Relaxed crystal structures

RbCO2N6 (P-1), relaxed in r2SCAN+rVV10:
{"group": "P-1", "cell": {"a": 5.352, "b": 6.962, "c": 8.429, "alpha": 66.07, "beta": 86.41, "gamma": 70.56}, "sites": [["Rb", "2i", 0.0787, 0.2922, 0.3418], ["C", "2i", 0.4362, 0.9246, 0.999], ["O", "2i", 0.3409, 0.3378, 0.6344], ["O", "2i", 0.3909, 0.8033, 0.5259], ["N", "2i", 0.198, 0.7058, 0.0769], ["N", "2i", 0.2214, 0.86, 0.2767], ["N", "2i", 0.2826, 0.7238, 0.9259], ["N", "2i", 0.2934, 0.83, 0.1267], ["N", "2i", 0.4324, 0.8561, 0.8739], ["N", "2i", 0.4346, 0.7691, 0.3907]]}

Si(CN2)2 (P-4n2), relaxed in r2SCAN+rVV10:
{"group": "P-4n2", "cell": {"a": 6.314, "c": 6.52}, "sites": [["Si", "2a", 0, 0, 0], ["C", "4f", 0.3131, 0.1869, 0.25], ["N", "8i", 0.2078, 0.0687, 0.1471]]}

Rb2(N3)(OCN) (Fmm2), relaxed in r2SCAN+rVV10:
{"group": "Fmm2", "cell": {"a": 8.827, "b": 7.302, "c": 8.813}, "sites": [["Rb", "8b", 0.25, 0.25, 0.25], ["N", "4a", 0, 0, 0.0008], ["N", "8d", 0.1333, 0, 0.0009], ["C", "4a", 0, 0, 0.5006], ["N", "4a", 0, 0, 0.6354], ["O", "4a", 0, 0, 0.3622]]}

Cs4(N3)(OCN)3 (Pm), relaxed in r2SCAN+rVV10:
{"group": "Pm", "cell": {"a": 6.478, "b": 7.901, "c": 6.444, "beta": 89.94}, "sites": [["Cs", "2c", 0, 0.2511, 0], ["Cs", "2c", 0.5041, 0.2511, 0.4964], ["N", "1a", 0.0048, 0, 0.4989], ["N", "1a", 0.1341, 0, 0.6272], ["N", "1a", 0.8758, 0, 0.3702], ["C", "1a", 0.5004, 0, 0.0002], ["N", "1a", 0.6309, 0, 0.8704], ["O", "1a", 0.3665, 0, 0.1335], ["C", "1b", 0.0006, 0.5, 0.5008], ["N", "1b", 0.1321, 0.5, 0.3721], ["O", "1b", 0.8663, 0.5, 0.6335], ["C", "1b", 0.4995, 0.5, -0.0056], ["N", "1b", 0.6309, 0.5, 0.1229], ["O", "1b", 0.3653, 0.5, 0.8618]]}

Na5(CN2)2(N3) (I4/mmm), relaxed in r2SCAN+rVV10:
{"group": "I4/mmm", "cell": {"a": 7.143, "c": 7.061}, "sites": [["Na", "2a", 0, 0, 0], ["Na", "8f", 0.25, 0.25, 0.25], ["N", "2b", 0, 0, 0.5], ["N", "4e", 0, 0, 0.3341], ["C", "4c", 0, 0.5, 0], ["N", "8i", 0.3274, 0, 0]]}

NaCa(CN2)(N3) (P2/m), relaxed in r2SCAN:
{"group": "P2/m", "cell": {"a": 6.295, "b": 3.653, "c": 5.302, "beta": 109.54}, "sites": [["Na", "1a", 0, 0, 0], ["Ca", "1e", 0.5, 0.5, 0], ["C", "1g", 0.5, 0, 0.5], ["N", "2m", 0.4146, 0, 0.2546], ["N", "1f", 0, 0.5, 0.5], ["N", "2n", 0.9065, 0.5, 0.2687]]}

K5(CN2)2(N3) (I4/mmm), relaxed in r2SCAN+rVV10:
{"group": "I4/mmm", "cell": {"a": 7.872, "c": 7.92}, "sites": [["K", "2a", 0, 0, 0], ["K", "8f", 0.25, 0.25, 0.25], ["N", "2b", 0, 0, 0.5], ["N", "4e", 0, 0, 0.3517], ["C", "4c", 0, 0.5, 0], ["N", "8i", 0.3428, 0, 0]]}

Li3(CN2)(N3) (Cmme), relaxed in r2SCAN:
{"group": "Cmme", "cell": {"a": 9.023, "b": 5.263, "c": 9.685}, "sites": [["Li", "4b", 0.25, 0, 0.5], ["Li", "8l", 0.25, 0, 0.2377], ["N", "4g", 0, 0.25, 0.1337], ["N", "8n", 0.1294, 0.25, 0.1326], ["C", "4g", 0, 0.25, 0.6302], ["N", "8n", 0.1365, 0.25, 0.6303]]}

NaLi2(CN2)(N3) (P-1), relaxed in r2SCAN+rVV10:
{"group": "P-1", "cell": {"a": 5.531, "b": 3.666, "c": 6.169, "alpha": 94.09, "beta": 108.99, "gamma": 64.63}, "sites": [["C", "1a", 0, 0, 0], ["Na", "1b", 0, 0, 0.5], ["N", "1f", 0.5, 0, 0.5], ["N", "2i", 0.6786, 0.711, 0.4624], ["N", "2i", 0.2097, 0.9232, 0.943], ["Li", "2i", 0.6467, 0.6749, 0.1161]]}

Li7(CN2)3(N3) (P-1), relaxed in r2SCAN:
{"group": "P-1", "cell": {"a": 5.274, "b": 3.612, "c": 12.244, "alpha": 91.09, "beta": 86.99, "gamma": 66.54}, "sites": [["C", "1a", 0, 0, 0], ["Li", "1b", 0, 0, 0.5], ["N", "1f", 0.5, 0, 0.5], ["N", "2i", 0.7122, 0.7197, 0.4909], ["N", "2i", 0.2428, 0.8953, 0.9659], ["Li", "2i", 0.566, 0.7201, 0.0676], ["C", "2i", 0.2809, 0.8596, 0.2716], ["N", "2i", 0.5233, 0.7549, 0.2367], ["N", "2i", 0.0386, 0.965, 0.3065], ["Li", "2i", 0.8644, 0.5684, 0.3312], ["Li", "2i", 0.7115, 0.1416, 0.2038]]}

Na3(CN2)(N3) (P-1), relaxed in r2SCAN+rVV10:
{"group": "P-1", "cell": {"a": 5.689, "b": 4.655, "c": 6.12, "alpha": 94.21, "beta": 112.45, "gamma": 58.58}, "sites": [["C", "1a", 0, 0, 0], ["Na", "1b", 0, 0, 0.5], ["N", "1f", 0.5, 0, 0.5], ["N", "2i", 0.7136, 0.7267, 0.5286], ["N", "2i", 0.1897, 0.9375, 0.9223], ["Na", "2i", 0.73, 0.624, 0.1257]]}

Na5(CN2)2(N3) (Cm), relaxed in r2SCAN+rVV10:
{"group": "Cm", "cell": {"a": 15.336, "b": 4.812, "c": 5.404, "beta": 108.81}, "sites": [["N", "2a", 0, 0, 0], ["N", "2a", 0.0537, 0, 0.2087], ["N", "2a", 0.945, 0, 0.7869], ["C", "2a", 0.3304, 0, -0.0071], ["N", "2a", 0.3827, 0, 0.2198], ["N", "2a", 0.2771, 0, 0.7648], ["C", "2a", 0.6634, 0, 0.0219], ["N", "2a", 0.7261, 0, 0.2333], ["N", "2a", 0.6042, 0, 0.804], ["Na", "2a", 0.23, 0, 0.3018], ["Na", "2a", 0.8858, 0, 0.2963], ["Na", "2a", 0.1083, 0, 0.6762], ["Na", "2a", 0.4429, 0, 0.6883], ["Na", "2a", 0.7499, 0, 0.6816]]}

Na5(CN2)2(N3) (P-1), relaxed in r2SCAN+rVV10:
{"group": "P-1", "cell": {"a": 5.736, "b": 4.602, "c": 9.327, "alpha": 93.65, "beta": 93.93, "gamma": 58.29}, "sites": [["Na", "1b", 0, 0, 0.5], ["N", "1f", 0.5, 0, 0.5], ["N", "2i", 0.7052, 0.7338, 0.5115], ["C", "2i", 0.2476, 0.8625, 0.1961], ["N", "2i", 0.4675, 0.7929, 0.1493], ["N", "2i", 1.026, 0.9355, 0.2428], ["Na", "2i", 0.9131, 0.5217, 0.276], ["Na", "2i", 0.6008, 0.1925, 0.1088]]}
